Relaxed point defects in PtTe2K2 (Immm)

Each is one defect in a periodic cell, named by the atoms that it adds and removes. Nearby atoms may have rearranged, and its site needn't be the most stable one. Unless it was free, the lattice is the bulk crystal's, which may come from another functional.

One Te vacancy (K20Pt10Te19, charge -2), loosely relaxed in r2SCAN+rVV10:
49
Lattice="5.0885 3.9324 9.9192 -10.177 0 7.9353 -5.0885 -11.7974 1.9838" pbc="T T T"
Te -5.041 -5.765 4
K -2.032 -3.851 3.958
Te -5.062 -2.168 4.008
Pt -0.009 0.118 4.007
K -2.924 -0.034 5.905
K -7.139 -7.927 5.978
K -2.993 -7.914 6.026
Pt -5.079 -3.962 5.973
K -7.245 -0.08 5.982
Te -0.032 -1.905 6.157
Pt -10.161 -7.873 7.921
K -8.16 -3.8 7.925
Te -5.076 -2.186 7.945
Te -5.085 -10.003 7.957
Te -5.139 -5.718 7.954
K -2.092 -4.029 8.011
Pt -0.001 0.033 7.959
Te -10.198 -9.675 9.869
K -13.166 -7.857 9.874
K -7.189 -7.894 9.944
Te -10.171 -6.076 9.88
Pt -5.09 -3.944 9.929
Te 0.007 -1.749 9.948
K -3.01 0.015 9.864
K 3.053 0.092 9.884
K -7.385 0.224 9.89
K -2.945 -7.947 9.989
Te 0.012 -6.116 9.962
Te -10.176 -1.607 9.957
Te 0.012 1.772 9.999
Pt -10.193 -7.88 11.845
Te -5.095 -5.704 11.904
K -2.055 -3.974 11.871
K -8.139 -3.837 11.9
Te -5.069 -2.157 11.873
Pt 0.021 -0.033 11.946
Te -5.094 2.173 11.865
K -7.278 -0.101 13.782
K -2.956 -0.047 13.821
K -7.182 -7.893 13.927
K -2.801 -7.685 13.886
Te -10.172 -6.106 13.855
Pt -5.051 -3.924 13.862
Te -5.108 1.996 15.663
Te -5.074 -5.701 15.842
Pt -10.175 -7.853 15.876
K -8.084 -3.996 15.92
Te -5.062 -2.173 15.853
Pt -10.176 -7.878 19.786

One Pt vacancy (K20Pt9Te20, charge -2), relaxed in r2SCAN+rVV10:
49
Lattice="5.0885 3.9324 9.9192 -10.177 0 7.9353 -5.0885 -11.7974 1.9838" pbc="T T T"
Te -5.081 -5.662 3.966
K -2.077 -3.98 3.999
Te -5.082 -2.129 4.048
Pt -0.01 0.03 4.066
Te -5.08 -9.832 4.22
K -7.349 -0.004 5.939
K -3.006 0.041 5.934
K -7.184 -7.821 6.025
K -2.98 -7.811 6.039
Pt -5.118 -3.93 5.982
Te -0.035 -1.733 6.032
Pt -10.196 -7.946 7.888
K -2.105 -3.879 7.915
K -8.181 -3.835 7.926
Te -5.081 -10.016 8.039
Te -5.128 -5.697 7.955
Te -5.14 -2.153 7.954
Pt 0.003 0.02 8.019
Te -0.001 -5.962 9.68
Te -10.205 -6.141 9.816
Te -10.218 -9.703 9.873
K -13.239 -7.969 9.935
K -7.2 -7.872 9.939
K -2.833 -7.883 9.935
Pt -5.086 -3.932 9.915
K -7.344 0.016 9.899
K -2.977 0.006 9.895
K 3.061 0.104 9.899
Te 0.028 -1.725 10.02
Te 0.041 1.838 9.962
Te -10.177 -1.903 10.156
Pt -10.179 -7.885 11.816
Te -5.094 2.151 11.797
Te -5.038 -5.708 11.879
K -8.073 -3.986 11.921
K -1.997 -4.03 11.91
Te -5.049 -2.17 11.879
Pt 0.019 0.08 11.948
Te -10.14 -6.132 13.803
K -7.195 -0.055 13.795
K -2.993 -0.044 13.811
K -7.169 -7.908 13.9
K -2.826 -7.862 13.895
Pt -5.061 -3.935 13.856
Te -5.096 1.967 15.615
Pt -10.165 -7.894 15.77
Te -5.094 -5.738 15.788
K -8.098 -3.885 15.837
Te -5.094 -2.203 15.871

One Pt vacancy (K20Pt9Te20, charge -1, atomic moments summing to 0.7 μB), relaxed in r2SCAN+rVV10:
49
Lattice="5.0885 3.9324 9.9192 -10.177 0 7.9353 -5.0885 -11.7974 1.9838" pbc="T T T"
Te -5.076 -5.664 3.935
Pt -0.012 -0.004 3.918
K -2.079 -3.983 3.993
Te -5.08 -2.15 4.007
Te -5.082 -9.817 4.17
Te -0.048 -1.75 5.937
K -7.297 -0.001 5.936
K -7.191 -7.8 6.008
K -2.98 -7.785 6.02
Pt -5.102 -3.937 5.957
K -3.038 0.037 5.953
Te -5.084 -10.052 7.929
Pt -10.188 -7.927 7.939
Te -5.105 -5.696 7.947
K -8.135 -3.907 7.925
K -2.108 -3.871 7.919
Te -5.137 -2.167 7.94
Pt -0.01 -0.001 7.925
Te 0.002 -5.941 9.781
Te -10.209 -9.666 9.945
K -13.204 -7.892 9.931
K -7.176 -7.891 9.913
K -2.876 -7.881 9.924
Te -10.175 -6.14 9.887
Pt -5.089 -3.933 9.916
Te 0 -1.726 9.948
K -7.301 0.015 9.913
K -3 0.025 9.92
K 3.028 0.028 9.905
Te 0.032 1.801 9.889
Te -10.179 -1.925 10.055
Pt -10.166 -7.865 11.91
Te -5.038 -5.695 11.895
K -8.067 -3.994 11.915
K -2.039 -3.958 11.91
Te -5.071 -2.172 11.888
Pt 0.011 0.062 11.896
Te -5.093 2.186 11.907
K -7.196 -0.081 13.814
K -2.987 -0.065 13.827
K -7.139 -7.902 13.883
K -2.879 -7.864 13.899
Te -10.129 -6.115 13.896
Pt -5.076 -3.928 13.881
Te -5.095 1.952 15.665
Te -5.098 -5.716 15.83
K -8.097 -3.883 15.842
Pt -10.165 -7.861 15.916
Te -5.1 -2.2 15.902

One interstitial Te atom (K20Pt10Te21, charge -2), relaxed in r2SCAN+rVV10:
51
Lattice="5.0885 3.9324 9.9192 -10.177 0 7.9353 -5.0885 -11.7974 1.9838" pbc="T T T"
Pt -0.015 -0.091 0.198
Te -5.051 -5.632 3.927
Te -5.145 -2.055 3.927
Te -5.055 -10.058 4.097
Pt 0.018 -0.007 4.094
K -2.163 -3.738 4.171
K -7.279 -0.038 5.774
K -2.966 -0.013 5.797
K -2.759 -7.723 5.905
Pt -5.094 -3.847 5.88
K -7.129 -7.95 5.969
Te 0.006 -1.749 6.088
Pt -10.125 -8.019 7.548
Te -5.104 -5.668 7.784
K -7.997 -3.731 7.905
Te -5.096 -2.081 7.86
Te -5.09 -9.998 8.016
Pt -0.071 0.052 8.015
K -2.197 -3.735 8.229
Te -10.304 -5.873 8.922
Te -10.227 -9.848 9.464
K -3.015 -7.84 9.811
Pt -5.116 -3.925 9.772
K -7.496 -7.781 9.864
K -7.134 0.076 9.907
K -3.143 0.145 9.878
Te -0.2 1.878 9.936
Te -0.084 -1.693 10.004
K 2.769 0.337 10.001
K -12.984 -7.839 10.063
Te -10.16 -1.839 10.129
Te -0.011 -6.11 10.237
Te -5.138 -5.79 11.629
Te -5.037 -2.184 11.747
Te -10.224 -6.311 11.81
Pt -10.245 -8.917 11.874
Pt -0.077 0.102 11.907
K -2.094 -3.952 12.026
K -8.009 -3.806 12.105
Te -5.148 2.039 12.321
Pt -5.029 -4.058 13.633
K -2.988 -7.877 13.735
K -7.495 -7.743 13.724
K -2.96 -0.014 13.89
K -7.202 -0.052 13.98
Te -10.148 -5.74 14.761
Te -5.083 -5.867 15.539
Te -4.948 -2.273 15.528
Te -5.163 2.072 16.066
Pt -10.227 -7.875 16.182
K -7.964 -3.693 16.22

One interstitial Te atom (K20Pt10Te21, charge -1, atomic moments summing to 0.7 μB), relaxed in r2SCAN+rVV10:
51
Lattice="5.0885 3.9324 9.9192 -10.177 0 7.9353 -5.0885 -11.7974 1.9838" pbc="T T T"
Pt -0.02 -0.071 0.185
Te -5.04 -5.635 3.936
Te -5.12 -2.065 3.919
Te -5.056 -10.035 4.081
K -2.138 -3.806 4.129
Pt 0.011 0.012 4.077
K -7.275 -0.05 5.771
K -2.959 -0.02 5.782
Pt -5.08 -3.841 5.883
K -7.125 -7.918 5.955
K -2.833 -7.749 5.959
Te -0.002 -1.75 6.05
Pt -10.125 -7.957 7.571
Te -5.099 -5.643 7.807
K -7.988 -3.716 7.876
Te -5.091 -2.064 7.855
Te -5.094 -9.996 8.013
Pt -0.071 0.038 8
K -2.198 -3.717 8.21
Te -10.27 -5.835 8.994
Te -10.223 -9.824 9.437
K -7.413 -7.791 9.837
Pt -5.124 -3.891 9.789
K -3.039 -7.821 9.851
K -7.185 0.008 9.906
K -3.089 0.064 9.887
Te -0.192 1.858 9.927
K -13.031 -7.831 10.028
Te -0.058 -1.706 9.995
K 2.776 0.326 9.969
Te -10.186 -1.815 10.113
Te -0.014 -6.098 10.222
Te -5.151 -5.735 11.669
Te -5.072 -2.151 11.769
Pt -10.247 -9.066 11.875
Te -10.209 -6.516 11.85
Pt -0.058 0.088 11.905
K -2.111 -3.928 12.016
K -8.045 -3.848 12.046
Te -5.148 2.052 12.352
K -2.997 -7.856 13.746
Pt -5.059 -3.996 13.667
K -7.425 -7.769 13.772
K -2.932 -0.018 13.89
K -7.228 -0.056 13.981
Te -10.159 -5.737 14.74
Te -5.088 -5.808 15.562
Te -4.954 -2.211 15.573
Te -5.17 2.097 16.068
Pt -10.232 -7.851 16.186
K -7.961 -3.682 16.167

One interstitial K atom (K21Pt10Te20, charge +1), relaxed in r2SCAN+rVV10:
51
Lattice="5.0885 3.9324 9.9192 -10.177 0 7.9353 -5.0885 -11.7974 1.9838" pbc="T T T"
K -2.508 -2.495 1.939
Te -4.879 -9.981 3.988
Te -5.21 -5.719 3.962
Te -5.143 -2.192 3.96
Pt 0.084 0.046 3.969
K -2.155 -4.331 4.476
Pt -5.127 -3.949 5.938
Te -0.048 -1.776 5.891
K -2.968 -7.92 6.042
K -7.14 -7.847 6.008
K -7.229 -0.028 5.981
K -3.059 -0.024 5.99
Pt -10.232 -7.739 7.927
Te -5.079 -5.704 7.905
K -8.087 -3.99 7.918
Te -5.083 -2.193 7.918
Pt -0.086 -0.062 7.914
Te -5.164 -10.052 7.978
K -2.103 -3.932 8.04
Pt -10.102 0.026 7.978
Te -10.22 -9.493 9.889
K -3.063 -7.904 9.92
K -13.243 -7.829 9.888
K -7.246 -7.806 9.912
Te -0.081 -6.143 9.934
Te -10.302 -5.981 9.944
Pt -5.089 -3.951 9.892
Te -0.116 -1.809 9.913
Te -9.653 -1.657 9.948
K -3.069 -0.012 9.892
K -6.915 0.128 9.856
Te -0.087 1.711 9.884
Te -5.128 -5.737 11.83
Pt -10.21 -7.784 11.92
K -2.099 -3.932 11.902
Te -5.083 -2.238 11.908
Pt -0.15 -0.049 11.89
Te -5.015 2.198 11.87
K -8.09 -3.992 11.951
K -7.191 0.036 13.681
K -7.102 -7.863 13.892
K -2.914 -7.197 13.926
Pt -5.063 -4.026 13.862
K -3.075 0.06 13.882
Te -10.089 -6.154 14.017
Te -5.016 -2.199 15.741
Pt -10.186 -7.945 15.93
K -8.115 -3.959 15.874
Te -5.12 -5.661 15.961
Te -5.175 2.134 15.971
K -7.269 -0.413 17.307

One interstitial Pt atom (K20Pt11Te20, charge +2), relaxed in r2SCAN+rVV10:
51
Lattice="5.0885 3.9324 9.9192 -10.177 0 7.9353 -5.0885 -11.7974 1.9838" pbc="T T T"
Te -0.578 -1.618 2.01
Te -4.917 -2.239 3.938
Te -5.006 -9.971 3.991
Te -5.147 -5.754 3.971
Pt -0.085 0.054 3.973
K -2.006 -4.291 4.173
Pt -5.011 -3.957 5.911
Te -0.034 -1.744 5.907
K -2.986 0.034 5.921
K -7.145 -7.89 6.033
K -2.939 -7.891 6.008
K -7.146 -0.011 5.956
Pt -10.171 -7.833 7.946
Te -5.091 -5.666 7.915
K -2.07 -3.965 7.925
Te -5.058 -2.162 7.874
Pt 0.095 -0.049 7.94
Te -4.995 -10.039 7.993
K -8.114 -3.942 7.96
Te -10.16 -9.599 9.924
K -13.163 -7.89 9.914
K -7.161 -7.88 9.89
K -2.972 -7.856 9.946
Te 0.059 -6.136 9.923
Pt -5.141 -3.89 9.872
Te -0.061 -1.824 9.892
K -7.219 -0.055 9.901
K -3.038 -0.013 9.884
Te 0.178 1.672 9.921
Te -10.154 -6.108 9.95
Te -5.223 -5.674 11.789
Pt -10.113 -7.865 11.931
Pt -0.073 -7.831 11.945
K -8.177 -3.931 11.928
K -2.126 -3.927 11.85
Te -5.139 -2.196 11.907
Pt -0.042 -0.101 11.895
Pt 2 1.691 11.898
Te -5.02 2.15 11.898
K -3.051 -7.068 13.839
K -7.076 -7.879 13.868
Pt -5.103 -3.996 13.852
K -7.117 0.015 13.873
K -3.016 0.034 13.912
Te -10.068 -6.175 13.975
K -8.106 -3.902 15.835
Te -5.009 -2.229 15.802
Pt -10.113 -7.94 15.919
Te -5.175 -5.671 15.924
Te -5.09 2.152 15.963
K -7.079 -0.361 17.673

One interstitial Pt atom (K20Pt11Te20, charge +1, atomic moments summing to 0.8 μB), relaxed in r2SCAN+rVV10:
51
Lattice="5.0885 3.9324 9.9192 -10.177 0 7.9353 -5.0885 -11.7974 1.9838" pbc="T T T"
Pt -3.034 -2.214 1.996
Te -0.505 -1.646 2.009
Te -4.947 -2.239 3.925
Te -4.991 -9.966 3.985
Te -5.152 -5.769 3.987
Pt -0.069 0.061 3.969
K -2.031 -4.282 4.162
Pt -5.038 -3.959 5.92
Te -0.036 -1.741 5.907
K -7.157 -0.019 5.942
K -2.986 0.012 5.88
K -7.147 -7.883 6.033
K -2.942 -7.894 6.018
Pt -10.174 -7.836 7.945
Te -5.092 -5.678 7.927
K -2.078 -3.966 7.915
Te -5.067 -2.156 7.873
Pt 0.07 -0.04 7.946
Te -5.003 -10.028 7.999
K -8.111 -3.94 7.959
Te -10.172 -9.611 9.915
K -13.159 -7.871 9.911
K -7.161 -7.903 9.907
Te 0.063 -6.122 9.914
Pt -5.138 -3.885 9.872
Te -0.058 -1.836 9.882
K -7.226 -0.062 9.899
K -3.015 -0.01 9.88
K -2.966 -7.872 9.986
Te -10.132 -6.108 9.951
Te 0.152 1.68 9.954
Te -5.224 -5.663 11.796
K -2.122 -3.913 11.849
Pt -10.126 -7.877 11.924
Pt -0.063 -7.826 11.942
K -8.181 -3.907 11.915
Te -5.132 -2.183 11.908
Pt -0.03 -0.118 11.898
Te -5.036 2.138 11.897
K -3.024 -7.077 13.831
K -7.092 -7.897 13.873
Pt -5.108 -3.984 13.856
K -7.138 0.013 13.876
K -3.004 0.029 13.905
Te -10.072 -6.177 13.961
K -8.102 -3.907 15.834
Te -5.014 -2.218 15.812
Pt -10.118 -7.938 15.914
Te -5.164 -5.674 15.917
Te -5.093 2.153 15.958
K -7.101 -0.34 17.688

Te in place of one K atom (K19Pt10Te21, charge +1), relaxed in r2SCAN+rVV10:
50
Lattice="5.0885 3.9324 9.9192 -10.177 0 7.9353 -5.0885 -11.7974 1.9838" pbc="T T T"
Pt -5.076 -11.778 2.039
Te -5.115 -5.638 4.03
K -2.132 -3.923 3.988
Te -5.131 -2.159 3.985
Pt -0.056 -0.061 4.017
Te -5.078 -10.076 4.061
K -2.969 -7.814 5.629
K -7.115 -7.888 6.006
Pt -5.13 -3.88 5.995
Te -0.007 -1.841 5.966
K -3.034 -0.072 5.982
K -7.145 0.004 5.974
Te -0.035 1.645 6.035
Te -5.107 -5.675 7.942
K -2.096 -3.957 7.949
K -8.099 -3.889 7.919
Pt -10.444 -7.875 7.984
Te -5.085 -2.143 8.013
Pt 0.097 -0.126 7.985
K -3.049 -7.873 9.858
K -7.247 -7.849 9.925
Pt -5.074 -3.938 9.95
Te -10.219 -1.768 9.924
K 3.032 -0.004 9.895
Te 0.017 1.709 9.909
Te -10.323 -9.623 9.989
Te -10.352 -6.131 9.989
Te 0 -1.801 10.041
K -7.191 0.012 9.99
K -3.037 0.048 9.978
Te 0.016 -6.062 10.053
K -8.072 -3.929 11.766
Pt -10.176 -7.868 11.942
Te -5.068 -5.695 11.922
Te -5.045 -2.183 11.937
Pt 0 -0.004 11.943
Te -5.062 2.255 12.01
K -2.025 -3.949 12.054
K -7.111 -7.861 13.879
K -3.023 -7.87 13.894
Te -10.115 -6.07 13.882
Pt -4.999 -3.939 13.913
K -7.156 -0.024 13.885
K -3.029 0 13.94
K -7.958 -3.94 15.401
Pt -10.063 -7.742 15.928
Te -5.015 -5.688 15.904
Te -5.023 -2.189 15.914
Te -5.09 2.24 15.875
Te -8.039 -3.912 18.685

Te in place of one K atom (K19Pt10Te21, charge -1), loosely relaxed in r2SCAN+rVV10:
50
Lattice="5.0885 3.9324 9.9192 -10.177 0 7.9353 -5.0885 -11.7974 1.9838" pbc="T T T"
Te -5.293 -10.075 3.884
Te -5.108 -5.615 3.939
K -2.091 -4.05 3.921
Te -5.098 -2.11 3.949
Pt -0.03 -0.002 3.904
K -7.148 -7.77 5.907
K -3.008 -7.827 5.874
Pt -5.11 -3.857 5.918
Te 0.029 -1.738 5.916
K -2.98 -0.038 5.877
Te -5.094 -10.011 7.845
Pt -9.953 -7.733 7.869
Te -5.069 -5.627 7.878
K -8.09 -3.924 7.904
K -2.067 -3.895 7.875
Te -5.094 -2.111 7.933
Pt -0.033 0.053 7.877
K -12.336 -11.608 8.142
Te -9.848 -9.492 9.77
K -3.066 -7.921 9.843
Te -0.175 -6.193 9.834
K -7.021 -7.697 9.904
Te -10.049 -6.03 9.903
Pt -5.055 -3.895 9.893
Te -10.3 -1.802 9.892
Te -0.058 -1.678 9.875
K 2.971 -0.058 9.918
K -3.025 0.057 9.88
Te -0.03 1.802 9.871
K -7.238 -0.315 10.105
Te -12.785 -9.131 10.734
Pt -10.166 -7.849 11.836
K -1.959 -3.884 11.824
Te -5.055 2.129 11.82
Pt -0.2 -7.92 11.858
Te -4.994 -5.667 11.863
Te -4.997 -2.173 11.904
Pt -0.038 0.068 11.871
K -8.033 -3.97 12.073
K -3.114 -7.906 13.841
K -3.001 0.096 13.848
K -7.188 -7.834 13.887
Te -10.168 -6.143 13.886
Pt -5.019 -3.924 13.86
K -7.164 0.053 13.862
Pt -10.237 -7.947 15.814
Te -5.081 -2.101 15.773
Te -5.124 2.13 15.84
Te -5.024 -5.642 15.866
K -7.987 -3.97 16.562

Te in place of one K atom (K19Pt10Te21, charge -3), relaxed in r2SCAN+rVV10:
50
Lattice="5.0885 3.9324 9.9192 -10.177 0 7.9353 -5.0885 -11.7974 1.9838" pbc="T T T"
Te -3.764 -7.873 1.989
Te -5.108 -10.176 3.986
Te -5.058 -5.542 4.024
K -2.053 -3.949 3.991
Te -5.117 -2.064 3.985
Pt -0.088 -0.198 3.953
K -2.938 -7.9 5.467
K -7.118 -7.809 5.887
Pt -5.161 -3.744 5.995
K -7.196 0.017 6.009
K -2.923 -0.022 5.964
Te 0.017 -1.831 6.177
Te -5.072 -9.997 7.693
Pt -10.013 -7.812 7.916
Te -5.084 -5.604 7.898
K -8.055 -3.905 7.944
Pt -0.052 0.172 7.941
K -2.07 -3.95 7.988
Te -5.062 -2.014 8.073
K -3.051 -7.947 9.738
Te -10.031 -9.593 9.848
K -7.044 -7.908 9.827
K -7.22 0.086 9.829
Te -0.015 -6.265 9.858
Te -9.985 -6.103 9.947
Pt -5.084 -3.891 9.933
Te -10.212 -1.887 9.884
Te 0.024 -1.641 9.899
K -2.947 0.054 9.903
Te 0.026 1.865 9.945
Pt 5.032 3.826 9.907
K 3.013 -0.136 9.978
Te -5.071 2.022 11.765
Pt -10.038 -7.897 11.881
Te -5.077 -5.698 11.872
K -2.051 -3.929 11.89
Te -5.088 -2.161 11.943
Pt 0 0.096 11.911
K -8.109 -3.909 12.067
K -7.247 0.013 13.846
K -7.201 -7.851 13.876
K -3.01 -7.878 13.878
Te -10.174 -6.183 13.93
Pt -5.064 -3.952 13.887
K -3.009 0.066 13.857
Pt -10.272 -8.055 15.822
Te -5.043 -2.145 15.824
Te -5.034 -5.688 15.885
Te -5.156 2.056 15.858
K -8.025 -3.959 16.372

Te in place of one K atom (K19Pt10Te21, charge -2, atomic moments summing to 0.6 μB), loosely relaxed in r2SCAN+rVV10:
50
Lattice="5.0885 3.9324 9.9192 -10.177 0 7.9353 -5.0885 -11.7974 1.9838" pbc="T T T"
Te -3.745 -7.866 1.989
Te -5.09 -10.086 3.903
K -2.081 -4.006 3.943
Te -5.118 -2.06 3.978
Pt -0.005 -0.073 3.951
Te -5.116 -5.522 4.088
K -2.948 -7.881 5.541
K -7.13 -7.84 5.924
Pt -5.17 -3.718 6.011
Te 0.015 -1.801 6.041
K -7.195 0.023 6.014
K -2.962 -0.015 5.965
Te -5.069 -10.025 7.824
Pt -10.034 -7.827 7.91
Te -5.079 -5.602 7.884
K -8.062 -3.898 7.949
K -2.073 -3.922 7.941
Pt 0.03 0.048 7.939
Te -5.056 -2.027 8.09
K -3.054 -7.905 9.774
Te -0.032 -6.274 9.805
K -7.207 0.078 9.841
Te -10.045 -9.584 9.861
K -7.074 -7.861 9.866
Te -10.028 -6.098 9.92
Pt -5.076 -3.915 9.938
Te -10.196 -1.812 9.912
K -2.943 0.034 9.913
Te 0.05 1.789 9.92
Pt 5.03 3.855 9.886
Te 0.04 -1.721 9.99
K 3.033 -0.11 9.969
Te -5.073 2.04 11.749
Pt -10.057 -7.874 11.874
Te -5.073 -5.716 11.884
K -2.076 -3.932 11.892
Te -5.092 -2.184 11.939
Pt -0.014 0.075 11.941
K -8.094 -3.959 12.029
K -7.191 0.012 13.845
K -7.197 -7.866 13.869
K -3.004 -7.872 13.865
Te -10.173 -6.181 13.942
Pt -5.064 -3.963 13.89
K -3.037 0.083 13.863
Pt -10.278 -8.071 15.811
Te -5.044 -2.158 15.824
Te -5.033 -5.704 15.881
Te -5.161 2.066 15.873
K -8.024 -3.967 16.29

Te in place of one Pt atom (K20Pt9Te21, charge -2), relaxed in r2SCAN+rVV10:
50
Lattice="5.0885 3.9324 9.9192 -10.177 0 7.9353 -5.0885 -11.7974 1.9838" pbc="T T T"
Te -5.111 -5.721 4.008
K -2.165 -4.02 4.017
Te -5.098 -2.126 4.026
Pt -0.01 0.002 4.192
Te -5.072 -9.884 4.307
K -7.268 0.019 5.863
K -2.945 -7.785 6.042
Pt -5.147 -3.925 5.98
K -2.989 0.004 5.963
K -7.205 -7.808 6.052
Te -0.032 -1.817 6.092
Pt -10.19 -7.882 7.844
K -8.163 -3.858 7.92
K -2.2 -3.82 7.898
Te -5.145 -5.702 7.967
Te -5.182 -2.135 7.97
Pt 0.008 0.014 8.022
Te -5.081 -9.973 8.078
Te -0.011 -5.894 9.476
Te -10.219 -9.665 9.802
Te -10.198 -6.116 9.816
K -13.211 -7.937 9.933
K -2.919 -7.854 9.899
Pt -5.088 -3.933 9.916
K -7.259 -0.011 9.939
K -2.969 0.015 9.856
K 3.034 0.067 9.902
K -7.207 -7.886 9.979
Te 0.022 -1.752 10.019
Te 0.044 1.796 10.031
Te -10.167 -1.972 10.354
Pt -10.183 -7.883 11.812
Te -5.09 2.103 11.756
Te 0 -7.859 11.902
Te -4.995 -5.729 11.865
K -7.976 -4.044 11.934
K -2.013 -4.01 11.916
Te -5.031 -2.167 11.868
Pt 0.013 0.014 11.99
Te -10.14 -6.05 13.738
K -7.228 -0.08 13.793
K -2.971 -0.056 13.784
K -7.184 -7.871 13.869
Pt -5.028 -3.943 13.858
K -2.908 -7.883 13.97
Te -5.103 2.024 15.532
Pt -10.164 -7.869 15.639
Te -5.077 -5.744 15.811
K -8.01 -3.848 15.815
Te -5.066 -2.145 15.828

K in place of one Te atom (K21Pt10Te19, charge +1), relaxed in r2SCAN+rVV10:
50
Lattice="5.0885 3.9324 9.9192 -10.177 0 7.9353 -5.0885 -11.7974 1.9838" pbc="T T T"
Pt -0.024 -0.231 3.821
K -4.924 -9.384 3.94
Te -5.082 -5.85 3.908
K -2.063 -4.019 4.002
Te -5.091 -2.322 3.952
Pt -5.077 -4.085 5.931
K -7.168 -0.01 5.943
K -3.026 0.016 5.927
Te -0.04 -1.768 5.964
K -7.293 -7.621 6.152
K -2.865 -7.596 6.221
Te -5.101 -10.022 7.62
Te -5.055 -2.257 7.847
Pt -0.037 0.119 7.781
K -2.043 -4.018 7.931
K -8.087 -3.947 7.92
Pt -10.17 -7.884 7.971
Te -5.085 -5.717 8.026
Pt -10.195 -0.252 8.065
K -13.066 -7.544 9.585
Te -0.043 -1.684 9.71
Pt -5.09 -3.898 9.932
Te -10.197 -1.99 9.918
K -7.193 -0.192 9.877
K -3.086 0.047 9.908
K 2.994 0.027 9.87
Te -0.026 1.737 9.935
Te -10.267 -9.61 9.991
K -7.136 -7.974 9.951
K -2.992 -7.947 9.999
Te -10.066 -6.114 9.954
Te 0.016 -6.125 10.212
K -2.184 -3.68 11.618
Pt -0.017 -0.108 11.834
Te -5.017 -5.651 11.927
K -8.061 -3.964 11.949
Te -5.137 -2.132 11.923
K 2.099 3.812 11.948
Pt -10.186 -7.836 11.965
Te -5.142 2.248 11.994
K -7.132 -7.888 13.915
Pt -5.069 -3.895 13.91
K -3.028 -0.066 13.889
K -7.225 -0.013 13.855
Te -10.07 -6.067 13.95
Te -5.081 2.118 15.825
Te -5.048 -5.68 15.866
K -8.095 -4.014 15.868
Te -5.176 -2.163 15.925
Pt -10.155 -7.796 16

K in place of one Te atom (K21Pt10Te19, charge -1), loosely relaxed in r2SCAN+rVV10:
50
Lattice="5.0885 3.9324 9.9192 -10.177 0 7.9353 -5.0885 -11.7974 1.9838" pbc="T T T"
K -4.984 -9.602 3.925
K -2.011 -3.847 3.935
Te -5.036 -5.876 3.995
Te -5.085 -2.256 4.052
Pt -0.049 -0.023 4.096
K -2.955 -0.027 5.93
Pt -5.085 -4.073 5.986
K -7.24 -0.07 5.964
K -7.271 -7.687 6.185
Te -0.048 -1.901 6.221
K -2.899 -7.684 6.251
Te -5.127 -9.972 7.921
Pt -10.163 -7.862 7.915
K -2.078 -4.068 7.943
K -8.165 -3.769 7.908
Te -5.062 -2.243 7.903
Te -5.139 -5.738 8.044
Pt -0.026 0.096 7.958
K -13.046 -7.636 9.662
Te -10.221 -9.642 9.887
Te -10.084 -6.043 9.854
Te 0.013 -1.719 9.888
Te -10.182 -1.603 9.942
K -7.163 -0.085 9.854
K -3.016 0.024 9.854
K 3.061 0.155 9.875
K -7.17 -7.925 10.04
Te 0.012 -6.122 9.953
Pt -5.113 -3.919 9.95
K -2.938 -7.988 10.053
Te -0.015 1.757 10.061
K -2.164 -3.781 11.646
Pt -10.192 -7.826 11.826
Te -5.069 -5.664 11.943
K -8.146 -3.803 11.892
Te -5.114 -2.12 11.893
Pt 0.022 -0.095 11.968
Te -10.24 -9.578 13.796
Te -10.117 -6.05 13.804
K -7.316 -0.074 13.783
K -2.967 -0.105 13.804
Pt -5.058 -3.876 13.888
K -7.189 -7.888 13.963
K -2.996 -7.916 13.967
Te -5.097 1.975 15.546
Pt -10.165 -7.818 15.821
Te -5.045 -5.676 15.837
K -8.086 -4.033 15.873
Te -5.143 -2.128 15.887
Pt -5.084 3.813 17.725

K in place of one Te atom (K21Pt10Te19, charge +2, atomic moments summing to 0.6 μB), relaxed in r2SCAN+rVV10:
50
Lattice="5.0885 3.9324 9.9192 -10.177 0 7.9353 -5.0885 -11.7974 1.9838" pbc="T T T"
Pt -0.02 -0.211 3.829
K -4.901 -9.382 3.941
Te -5.086 -5.863 3.907
Te -5.09 -2.35 3.946
K -2.075 -4.048 3.998
Pt -5.077 -4.101 5.935
Te -0.031 -1.747 5.922
K -7.128 0.006 5.916
K -3.062 0.021 5.948
K -7.298 -7.596 6.156
K -2.867 -7.574 6.214
Te -5.106 -10.054 7.622
Te -5.066 -2.262 7.842
Pt -0.033 0.074 7.786
K -8.076 -3.971 7.927
K -2.076 -4.014 7.934
Pt -10.166 -7.862 7.97
Te -5.083 -5.726 8.037
Pt -10.198 -0.226 8.058
K -13.056 -7.528 9.585
Te -0.045 -1.726 9.707
Pt -5.091 -3.898 9.932
Te -10.209 -1.988 9.92
K -7.166 -0.216 9.857
K -3.094 0.031 9.909
K 2.989 0.001 9.886
Te -0.031 1.702 9.918
Te -10.269 -9.582 9.993
K -7.142 -7.959 9.964
K -3.032 -7.936 9.986
Te -10.066 -6.102 9.957
Te 0.005 -6.137 10.22
K -2.201 -3.661 11.632
Pt -0.017 -0.135 11.826
Te -5 -5.643 11.932
K -8.046 -3.99 11.944
Te -5.151 -2.125 11.918
K 2.051 3.798 11.948
Pt -10.189 -7.815 11.973
K -7.117 -7.886 13.903
Pt -5.062 -3.88 13.907
K -3.023 -0.076 13.883
K -7.198 -0.003 13.874
Te -10.23 -9.535 13.975
Te -10.064 -6.058 13.971
Te -5.03 -5.661 15.863
K -8.066 -4.018 15.873
Te -5.183 -2.146 15.916
Te -5.068 2.169 15.858
Pt -10.15 -7.8 15.993
